Relaxed surfaces of Zr4CN3 (R-3m)

Miller indices refer to the conventional cell with roughly a = 3.3 Å, c = 32.0 Å. A slab's termination, or an adsorbate's site, needn't be the most stable one. Unless it was free, the lattice is the bulk crystal's, which may come from another functional.

A (01-18) slab with OH added as an adsorbate (8 C, 1 H, 24 N, 1 O and 32 Zr atoms), relaxed in RPBE with the first 32 atoms held:
66
Lattice="6.5763 0 0 0 13.1542 0 0 0 22.0309" pbc="T T F"
C 0 9.891 6.239
C 3.288 9.891 6.239
N 0 0.073 6.29
N 3.288 0.073 6.29
N 0 3.288 6.279
N 3.288 3.288 6.279
N 0 6.5 6.251
N 3.288 6.5 6.251
Zr 1.644 1.661 6.439
Zr 4.932 1.661 6.439
Zr 1.644 4.927 6.425
Zr 4.932 4.927 6.425
Zr 1.644 8.233 6.358
Zr 4.932 8.233 6.358
Zr 1.644 11.504 6.391
Zr 4.932 11.504 6.391
N 1.644 1.646 8.547
N 4.932 1.646 8.547
N 1.644 4.92 8.536
N 4.932 4.92 8.536
C 1.644 8.222 8.542
C 4.932 8.222 8.542
N 1.644 11.535 8.517
N 4.932 11.535 8.517
Zr 0 6.6 8.649
Zr 3.288 6.6 8.649
Zr 0 9.85 8.641
Zr 3.288 9.85 8.641
Zr 0 0.016 8.672
Zr 3.288 0.016 8.672
Zr 0 3.275 8.673
Zr 3.288 3.275 8.673
Zr 1.621 1.613 10.875
Zr 4.958 1.611 10.877
Zr 1.645 4.943 10.889
Zr 4.932 4.943 10.889
Zr 1.644 8.204 10.881
Zr 4.933 8.203 10.881
Zr 4.956 11.549 10.864
Zr 1.62 11.55 10.864
N 3.289 0.001 10.988
N 0.001 3.264 11.013
N 3.289 3.251 11.022
C 0 6.58 10.988
C 3.288 6.579 10.985
N 0 9.884 11
N 3.288 9.894 11.005
N 0 13.15 11.041
Zr 0.001 3.3 13.142
Zr 3.288 3.298 13.139
Zr 3.288 9.868 13.103
Zr 6.575 9.873 13.109
Zr 3.288 13.144 13.098
N 1.66 1.585 13.198
N 4.921 1.583 13.209
Zr 0.001 6.568 13.17
Zr 3.289 6.567 13.169
N 1.653 11.51 13.208
N 4.92 11.505 13.2
C 1.644 4.911 13.289
C 4.933 4.911 13.289
N 1.644 8.303 13.274
N 4.932 8.304 13.274
Zr 0.002 13.148 13.445
O 0.007 13.132 15.453
H 6.167 0.359 16.233

A (01-18) slab with OH added as an adsorbate (8 C, 1 H, 24 N, 1 O and 32 Zr atoms), relaxed in RPBE with the first 32 atoms held:
66
Lattice="6.5763 0 0 0 13.1542 0 0 0 22.0309" pbc="T T F"
C 0 9.891 6.239
C 3.288 9.891 6.239
N 0 0.073 6.29
N 3.288 0.073 6.29
N 0 3.288 6.279
N 3.288 3.288 6.279
N 0 6.5 6.251
N 3.288 6.5 6.251
Zr 1.644 1.661 6.439
Zr 4.932 1.661 6.439
Zr 1.644 4.927 6.425
Zr 4.932 4.927 6.425
Zr 1.644 8.233 6.358
Zr 4.932 8.233 6.358
Zr 1.644 11.504 6.391
Zr 4.932 11.504 6.391
N 1.644 1.646 8.547
N 4.932 1.646 8.547
N 1.644 4.92 8.536
N 4.932 4.92 8.536
C 1.644 8.222 8.542
C 4.932 8.222 8.542
N 1.644 11.535 8.517
N 4.932 11.535 8.517
Zr 0 6.6 8.649
Zr 3.288 6.6 8.649
Zr 0 9.85 8.641
Zr 3.288 9.85 8.641
Zr 0 0.016 8.672
Zr 3.288 0.016 8.672
Zr 0 3.275 8.673
Zr 3.288 3.275 8.673
Zr 1.66 11.522 10.848
Zr 4.914 11.523 10.841
Zr 1.667 1.618 10.868
Zr 4.909 1.62 10.867
Zr 1.645 4.947 10.897
Zr 4.93 4.947 10.897
Zr 1.659 8.214 10.891
Zr 4.918 8.213 10.89
N 0 3.251 11.02
N 3.287 3.266 11.024
C 0 6.585 10.992
C 3.288 6.58 10.996
N 0 9.888 10.981
N 0 13.151 10.974
N 3.287 9.886 11.052
N 3.287 13.146 11.054
Zr 6.575 3.298 13.143
Zr 6.575 9.87 13.084
N 1.532 11.515 13.089
N 5.027 11.514 13.07
Zr 6.575 13.141 13.07
Zr 3.287 3.284 13.15
Zr 3.286 6.574 13.182
Zr 6.576 6.567 13.174
N 1.655 1.551 13.257
N 4.92 1.552 13.253
C 1.641 4.908 13.294
C 4.933 4.908 13.294
N 1.654 8.319 13.297
N 4.921 8.32 13.292
Zr 3.299 9.923 13.252
Zr 3.3 13.079 13.255
O 3.359 11.532 15.023
H 2.515 11.528 15.506

A (01-18) slab (8 C, 24 N and 32 Zr atoms), relaxed in RPBE with the first 32 atoms held:
64
Lattice="6.5763 0 0 0 13.1542 0 0 0 22.0309" pbc="T T F"
C 0 9.891 6.239
C 3.288 9.891 6.239
N 0 0.073 6.29
N 3.288 0.073 6.29
N 0 3.288 6.279
N 3.288 3.288 6.279
N 0 6.5 6.251
N 3.288 6.5 6.251
Zr 1.644 1.661 6.439
Zr 4.932 1.661 6.439
Zr 1.644 4.927 6.425
Zr 4.932 4.927 6.425
Zr 1.644 8.233 6.358
Zr 4.932 8.233 6.358
Zr 1.644 11.504 6.391
Zr 4.932 11.504 6.391
N 1.644 1.646 8.547
N 4.932 1.646 8.547
N 1.644 4.92 8.536
N 4.932 4.92 8.536
C 1.644 8.222 8.542
C 4.932 8.222 8.542
N 1.644 11.535 8.517
N 4.932 11.535 8.517
Zr 0 6.6 8.649
Zr 3.288 6.6 8.649
Zr 0 9.85 8.641
Zr 3.288 9.85 8.641
Zr 0 0.016 8.672
Zr 3.288 0.016 8.672
Zr 0 3.275 8.673
Zr 3.288 3.275 8.673
Zr 1.644 1.639 10.858
Zr 4.932 1.639 10.858
Zr 1.644 4.947 10.891
Zr 4.932 4.947 10.891
Zr 1.644 8.199 10.881
Zr 4.932 8.199 10.881
Zr 1.645 11.527 10.859
Zr 4.931 11.527 10.859
N 0 0.003 10.98
N 3.288 0.004 10.979
N 0 3.268 11.018
N 3.288 3.269 11.018
C 0 6.579 10.989
C 3.288 6.579 10.988
N 0 9.878 10.998
N 3.288 9.877 10.997
Zr 0 3.297 13.143
Zr 3.288 3.298 13.143
Zr 3.287 9.874 13.106
Zr 6.575 9.874 13.106
Zr 3.287 13.137 13.09
Zr 6.576 13.137 13.09
N 1.644 1.574 13.238
N 4.932 1.574 13.239
Zr 0 6.569 13.173
Zr 3.288 6.569 13.173
C 1.644 4.91 13.294
C 4.932 4.91 13.294
N 1.643 8.301 13.28
N 4.931 8.301 13.28
N 1.642 11.515 13.251
N 4.932 11.515 13.251
